Relaxed point defects in BiAlO3 (R3c)

Each is one defect in a periodic cell, named by the atoms that it adds and removes. Nearby atoms may have rearranged, and its site needn't be the most stable one. Unless it was free, the lattice is the bulk crystal's, which may come from another functional.

One interstitial O atom (Al16Bi16O49), loosely relaxed in r2SCAN:
81
Lattice="-5.3726 -9.3057 0 -10.7453 0 0 -5.3726 -3.1019 -8.9046" pbc="T T T"
Bi -13.426 -7.753 -8.892
Bi -18.779 -7.721 -8.9
Bi -10.748 -3.1 -8.889
Al -13.405 -10.874 -8.08
Al -18.771 -10.817 -8.132
Al -10.753 -6.191 -8.116
Al -16.098 -6.165 -8.044
O -9.551 -11.368 -7.266
O -18.549 -9.217 -7.154
O -9.452 -7.141 -7.154
O -14.939 -11.46 -7.14
O -13.189 -9.274 -7.13
O -14.839 -7.203 -7.12
O -12.219 -6.842 -7.125
O -6.867 -6.746 -7.069
O -15.798 -4.563 -7.077
O -10.537 -4.602 -7.101
O -6.779 -2.612 -7.124
O -12.168 -2.534 -7.116
Bi -16.102 -9.31 -6.65
Bi -10.724 -9.181 -6.694
Bi -8.16 -4.696 -6.733
Bi -13.353 -4.626 -6.684
Al -5.165 -2.937 -6.004
Al -13.421 -7.764 -5.883
Al -8.055 -7.72 -5.853
Al -10.728 -3.084 -5.834
O -10.762 -10.641 -5.022
O -14.45 -3.584 -4.995
O -16.313 -10.786 -4.904
O -14.722 -8.688 -4.902
O -9.316 -8.67 -4.912
O -17.316 -8.367 -4.882
O -11.942 -8.34 -4.899
O -8.461 -6.198 -4.864
O -13.649 -6.124 -4.919
O -11.944 -4.107 -4.859
O -9.203 -3.663 -4.896
O -6.841 -4.621 -4.836
O -6.263 -3.318 -4.634
Bi -15.975 -6.379 -4.48
Bi -8.058 -10.781 -4.425
Bi -10.8 -6.241 -4.44
Bi -8.006 -1.65 -4.43
Al -10.715 -9.291 -3.669
Al -16.075 -9.346 -3.626
Al -13.427 -4.602 -3.646
Al -8.167 -4.785 -3.54
O -4.271 -5.187 -2.767
O -12.168 -10.035 -2.714
O -15.822 -7.732 -2.663
O -10.548 -7.714 -2.664
O -13.2 -3.036 -2.652
O -9.43 -1.033 -2.688
O -4.055 -0.956 -2.69
O -6.809 -9.922 -2.632
O -6.888 -5.769 -2.57
O -12.244 -5.66 -2.626
O -9.675 -5.25 -2.65
O -7.857 -3.148 -2.622
Bi -8.056 -7.77 -2.206
Bi -13.39 -7.749 -2.223
Bi -10.757 -3.079 -2.175
Bi -5.396 -3.06 -2.215
Al -10.754 -6.197 -1.397
Al -5.383 -6.192 -1.433
Al -8.058 -1.564 -1.41
Al -2.687 -1.541 -1.402
O -13.631 -9.235 -0.492
O -9.207 -6.784 -0.463
O -14.54 -6.723 -0.539
O -5.613 -4.595 -0.466
O -8.289 -9.255 -0.426
O -6.574 -7.268 -0.42
O -11.97 -7.214 -0.426
O -10.997 -4.594 -0.415
O -9.337 -2.541 -0.429
O -3.959 -2.499 -0.421
O -11.944 -2.143 -0.396
O -6.587 -2.145 -0.407
Bi -5.395 -9.31 -0.032

One interstitial O atom (Al16Bi16O49, charge +2), loosely relaxed in r2SCAN:
81
Lattice="-5.3726 -9.3057 0 -10.7453 0 0 -5.3726 -3.1019 -8.9046" pbc="T T T"
Bi -16.102 -12.348 -8.876
Bi -18.728 -7.813 -8.882
Bi -13.497 -7.773 -8.873
Al -13.428 -10.883 -8.113
Al -18.792 -10.841 -8.086
Al -16.075 -6.183 -8.078
Al -10.75 -6.225 -8.072
O -9.49 -7.287 -7.191
O -12.261 -6.819 -7.166
O -15.776 -4.574 -7.159
O -6.81 -2.635 -7.167
O -14.935 -11.463 -7.13
O -9.583 -11.403 -7.145
O -18.523 -9.266 -7.112
O -13.218 -9.321 -7.085
O -14.862 -7.214 -7.067
O -6.86 -6.772 -7.14
O -10.517 -4.628 -7.135
O -12.169 -2.539 -7.099
Bi -8.059 -4.671 -6.769
Bi -16.115 -9.31 -6.674
Bi -10.749 -9.336 -6.693
Bi -13.394 -4.617 -6.67
Al -8.085 -7.806 -5.89
Al -13.42 -7.729 -5.879
Al -10.695 -3.112 -5.852
Al -5.368 -3.147 -5.901
O -6.574 -4.369 -5.111
O -11.079 -10.853 -4.955
O -8.397 -6.237 -4.991
O -16.33 -10.792 -4.904
O -9.334 -8.852 -4.908
O -14.683 -8.734 -4.876
O -11.959 -8.395 -4.915
O -17.296 -8.336 -4.899
O -13.62 -6.125 -4.892
O -11.962 -4.072 -4.867
O -9.155 -3.708 -4.915
O -14.58 -3.645 -4.918
Bi -13.44 -10.698 -4.579
Bi -16.092 -6.304 -4.534
Bi -13.376 -1.578 -4.506
Bi -10.789 -6.227 -4.439
Al -8.029 -4.864 -3.829
Al -10.802 -9.346 -3.675
Al -13.386 -4.623 -3.67
Al -16.117 -9.315 -3.61
O -7.171 -3.266 -3.176
O -6.809 -5.808 -2.77
O -9.535 -5.313 -2.751
O -12.335 -9.925 -2.72
O -6.919 -9.901 -2.695
O -10.552 -7.762 -2.687
O -4.248 -5.111 -2.712
O -13.212 -3.047 -2.661
O -4.22 -1.137 -2.691
O -15.801 -7.721 -2.648
O -12.176 -5.636 -2.644
O -9.508 -1.044 -2.645
Bi -13.394 -7.71 -2.218
Bi -8.086 -7.736 -2.236
Bi -10.672 -3.093 -2.2
O -8.042 -3.135 -2.086
Bi -5.112 -3.11 -2.125
Al -10.727 -6.203 -1.429
Al -5.406 -6.233 -1.447
Al -2.597 -1.55 -1.408
Al -8.055 -1.426 -1.339
O -8.328 -9.292 -0.469
O -6.64 -7.22 -0.451
O -9.249 -6.839 -0.465
O -14.607 -6.727 -0.472
O -10.873 -4.592 -0.457
O -5.665 -4.576 -0.546
O -11.872 -2.127 -0.451
O -6.436 -2.089 -0.517
O -13.652 -9.187 -0.426
O -11.998 -7.16 -0.43
O -3.861 -2.599 -0.427
O -9.287 -2.494 -0.342
Bi -16.103 -9.305 -0.001

One interstitial O atom (Al16Bi16O49, charge +1, atomic moments summing to 0.9 μB), loosely relaxed in r2SCAN:
81
Lattice="-5.3726 -9.3057 0 -10.7453 0 0 -5.3726 -3.1019 -8.9046" pbc="T T T"
Bi -16.105 -12.379 -8.884
Bi -18.752 -7.787 -8.897
Bi -13.474 -7.778 -8.872
Bi -16.106 -3.11 -8.894
Al -13.424 -10.875 -8.113
Al -18.787 -10.84 -8.087
Al -16.08 -6.183 -8.071
Al -10.754 -6.223 -8.107
O -9.49 -7.293 -7.209
O -12.253 -6.818 -7.154
O -14.933 -11.459 -7.144
O -9.57 -11.413 -7.136
O -18.524 -9.271 -7.119
O -13.227 -9.303 -7.104
O -14.857 -7.204 -7.067
O -6.859 -6.799 -7.148
O -15.806 -4.574 -7.138
O -10.501 -4.631 -7.144
O -12.159 -2.551 -7.116
O -6.802 -2.604 -7.147
Bi -8.055 -4.656 -6.773
Bi -16.117 -9.308 -6.672
Bi -10.734 -9.344 -6.687
Bi -13.389 -4.628 -6.672
Al -8.072 -7.809 -5.902
Al -13.416 -7.737 -5.882
Al -5.364 -3.152 -5.882
Al -10.697 -3.114 -5.865
O -6.576 -4.354 -5.08
O -8.392 -6.244 -5.008
O -9.175 -3.73 -4.956
O -11.045 -10.866 -4.921
O -16.324 -10.799 -4.91
O -9.338 -8.833 -4.932
O -14.685 -8.732 -4.882
O -11.966 -8.426 -4.911
O -17.297 -8.347 -4.899
O -13.605 -6.137 -4.9
O -11.961 -4.087 -4.881
O -14.575 -3.673 -4.913
Bi -13.414 -10.687 -4.558
Bi -16.074 -6.286 -4.502
Bi -10.786 -6.227 -4.45
Bi -13.388 -1.569 -4.471
Al -8.044 -4.879 -3.849
Al -10.768 -9.343 -3.655
Al -13.393 -4.636 -3.662
Al -16.102 -9.318 -3.617
O -7.366 -3.273 -3.191
O -6.812 -5.806 -2.774
O -9.542 -5.314 -2.775
O -12.301 -9.944 -2.705
O -6.874 -9.916 -2.684
O -10.548 -7.746 -2.697
O -12.163 -5.637 -2.652
O -4.207 -5.198 -2.706
O -13.197 -3.053 -2.672
O -9.475 -1.037 -2.663
O -4.127 -1.044 -2.684
O -15.809 -7.737 -2.644
Bi -8.07 -7.753 -2.229
Bi -13.403 -7.689 -2.208
Bi -10.68 -3.079 -2.187
Bi -5.158 -3.101 -2.202
O -8.116 -3.129 -2.027
Al -10.719 -6.203 -1.438
Al -5.396 -6.219 -1.447
Al -2.627 -1.548 -1.416
Al -8.052 -1.418 -1.315
O -8.299 -9.285 -0.454
O -6.639 -7.215 -0.459
O -9.232 -6.829 -0.481
O -14.604 -6.728 -0.461
O -10.859 -4.588 -0.47
O -5.682 -4.583 -0.536
O -6.482 -2.07 -0.458
O -13.657 -9.168 -0.431
O -11.989 -7.159 -0.436
O -3.886 -2.596 -0.448
O -11.899 -2.136 -0.443
O -9.328 -2.435 -0.311
